Relaxed structures: P42/mnm MgSb2O6(100) on P42/mnm TiO2(100)

1 cell of MgSb2O6(100) on 3 of TiO2(100), with [010] along [010]; the film is strained by −1.4% and −4.1% in the plane and +2.9% along its normal. The learned potential PET-MAD placed the film on the substrate, for up to three pairs of terminations. DFT then relaxed up to 6 Å on each side of the interface, with the rest of the substrate held and the rest of the film rigid, and the same atoms of each slab alone.

The interface (8 Mg, 96 O, 16 Sb and 24 Ti atoms), relaxed in r2SCAN+rVV10:
144
Lattice="0 4.5875 0 -8.8722 0 0 0 0 50.4" pbc="T T F"
O -5.917 1.715 6.582
O -2.959 1.715 6.582
O -0.002 1.715 6.582
Ti -7.397 2.211 7.557
Ti -4.44 2.211 7.557
Ti -1.482 2.211 7.557
O -8.87 3.413 8.339
O -5.912 3.413 8.339
O -2.955 3.413 8.339
O -7.392 1.005 8.925
O -4.435 1.005 8.925
O -1.478 1.005 8.925
Ti -5.925 4.555 9.799
Ti -2.967 4.555 9.799
Ti -0.01 4.555 9.799
O -7.394 3.74 10.694
O -4.437 3.74 10.694
O -1.479 3.74 10.694
O -5.914 1.45 11.207
O -2.957 1.45 11.207
O 0.001 1.45 11.207
Ti -7.394 2.294 12.112
Ti -4.436 2.294 12.112
Ti -1.479 2.294 12.112
O -5.915 3.192 13.01
O -2.957 3.192 13.01
O 0 3.192 13.01
O -7.394 0.898 13.508
O -4.436 0.898 13.508
O -1.479 0.898 13.508
Ti -5.915 0 14.406
Ti -2.957 0 14.406
Ti 0 0 14.406
O -7.394 3.689 15.304
O -4.436 3.689 15.304
O -1.479 3.689 15.304
O -5.915 1.396 15.802
O -2.957 1.396 15.802
O 0 1.396 15.802
Ti -7.394 2.294 16.7
Ti -4.436 2.294 16.7
Ti -1.479 2.294 16.7
O -5.915 3.192 17.598
O -2.957 3.192 17.598
O 0 3.192 17.598
O -7.394 0.898 18.095
O -4.436 0.898 18.095
O -1.479 0.898 18.095
Ti -5.915 0 18.993
Ti -2.957 0 18.993
Ti 0 0 18.993
O -7.395 3.684 19.884
O -4.436 3.692 19.887
O -1.478 3.684 19.884
O -5.912 1.392 20.396
O -2.961 1.392 20.395
O 0 1.387 20.384
Ti -7.369 2.274 21.256
Ti -1.508 2.274 21.256
Ti -4.439 2.353 21.332
O -5.93 3.203 22.169
O -2.944 3.204 22.169
O 0 3.195 22.161
O -7.412 0.904 22.696
O -4.437 0.933 22.698
O -1.461 0.905 22.695
Ti -0.003 4.562 23.451
Ti -5.878 0.029 23.641
Ti -3.001 0.029 23.64
O -4.437 3.729 24.431
O -7.402 3.665 24.476
O -1.471 3.665 24.475
O -0.001 1.343 25.043
O -5.955 1.358 25.009
O -2.919 1.358 25.009
Sb -7.364 2.304 25.931
Mg -4.437 2.317 25.922
Sb -1.509 2.304 25.93
O -0.001 3.199 26.811
O -5.945 3.271 26.854
O -2.929 3.271 26.853
O -7.372 0.967 27.403
O -1.502 0.967 27.403
O -4.437 0.945 27.451
Sb -5.938 0.016 28.323
Sb -2.936 0.016 28.322
Mg -0.001 0.008 28.326
O -7.366 3.643 29.245
O -1.508 3.643 29.243
O -4.437 3.677 29.195
O -5.943 1.349 29.799
O -2.931 1.349 29.798
O 0 1.384 29.844
Sb -7.37 2.308 30.718
Mg -4.437 2.308 30.717
Sb -1.503 2.308 30.715
O -0.003 3.223 31.601
O -5.94 3.256 31.643
O -2.935 3.256 31.641
O -4.439 0.93 32.226
O -7.371 0.963 32.186
O -1.504 0.962 32.183
Sb -5.939 0.013 33.112
Sb -2.934 0.015 33.109
Mg -0.001 0.013 33.11
O -7.369 3.655 34.038
O -4.434 3.687 33.995
O -1.502 3.655 34.035
O -8.87 1.395 34.617
O -5.938 1.361 34.579
O -2.933 1.362 34.576
Sb -7.37 2.308 35.505
Mg -4.437 2.308 35.504
Sb -1.503 2.308 35.503
O -0.003 3.223 36.389
O -5.94 3.256 36.43
O -2.935 3.256 36.428
O -4.439 0.93 37.013
O -7.371 0.963 36.974
O -1.504 0.962 36.97
Sb -5.939 0.013 37.9
Sb -2.934 0.015 37.897
Mg -0.001 0.013 37.898
O -7.372 3.627 38.801
O -1.502 3.628 38.801
O -4.435 3.663 38.759
O -5.947 1.328 39.406
O -2.927 1.328 39.404
O 0 1.378 39.446
Sb -7.377 2.326 40.306
Mg -4.438 2.282 40.283
Sb -1.497 2.326 40.306
O -5.911 3.334 41.14
O -2.964 3.332 41.139
O -0.001 3.312 41.165
O -7.343 1.112 41.861
O -1.533 1.111 41.86
O -4.437 1.064 42
Sb -5.951 4.52 42.691
Sb -2.924 4.518 42.689
Mg -0.003 0.031 42.8
O -4.438 3.747 43.667
O -7.319 3.994 43.814
O -1.557 3.987 43.811

The strained slab of P42/mnm MgSb2O6(100) alone (8 Mg, 48 O and 16 Sb atoms), relaxed in r2SCAN+rVV10:
72
Lattice="0 4.5875 0 -8.8722 0 0 0 0 33.6" pbc="T T F"
O -5.998 1.7 7.306
O -2.875 1.701 7.305
O -0.001 1.423 7.482
Mg -4.437 2.334 8.312
Sb -7.363 2.222 8.428
Sb -1.51 2.222 8.427
O -0.001 3.359 9.11
O -5.978 3.404 9.262
O -2.896 3.404 9.262
O -4.437 1.011 9.948
O -7.392 1.042 9.977
O -1.482 1.041 9.976
Sb -5.933 0.032 10.809
Sb -2.942 0.032 10.808
Mg -0.001 4.578 10.823
O -7.362 3.625 11.714
O -1.512 3.625 11.713
O -4.437 3.67 11.664
O -5.94 1.335 12.309
O -2.934 1.335 12.308
O 0 1.371 12.351
Sb -7.37 2.309 13.211
Mg -4.437 2.308 13.209
Sb -1.503 2.309 13.208
O -0.003 3.224 14.094
O -5.94 3.257 14.136
O -2.935 3.257 14.134
O -4.439 0.931 14.718
O -7.371 0.963 14.679
O -1.504 0.962 14.675
Sb -5.939 0.014 15.605
Sb -2.934 0.016 15.602
Mg -0.001 0.014 15.603
O -7.369 3.656 16.531
O -4.434 3.687 16.488
O -1.502 3.656 16.528
O -8.87 1.396 17.11
O -5.938 1.361 17.072
O -2.933 1.363 17.069
Sb -7.37 2.309 17.998
Mg -4.437 2.308 17.997
Sb -1.503 2.309 17.996
O -0.003 3.224 18.882
O -5.94 3.257 18.923
O -2.935 3.257 18.921
O -4.439 0.931 19.506
O -7.371 0.963 19.467
O -1.504 0.962 19.463
Sb -5.939 0.014 20.392
Sb -2.934 0.016 20.39
Mg -0.001 0.014 20.391
O -7.372 3.628 21.294
O -1.502 3.629 21.294
O -4.435 3.664 21.252
O -5.947 1.329 21.898
O -2.927 1.329 21.897
O 0 1.379 21.939
Sb -7.377 2.327 22.799
Mg -4.438 2.283 22.775
Sb -1.497 2.327 22.798
O -5.911 3.334 23.633
O -2.964 3.333 23.631
O -0.001 3.313 23.658
O -7.343 1.113 24.354
O -1.533 1.112 24.353
O -4.437 1.065 24.493
Sb -5.951 4.521 25.183
Sb -2.924 4.518 25.182
Mg -0.003 0.032 25.293
O -4.438 3.748 26.16
O -7.319 3.994 26.307
O -1.557 3.987 26.304
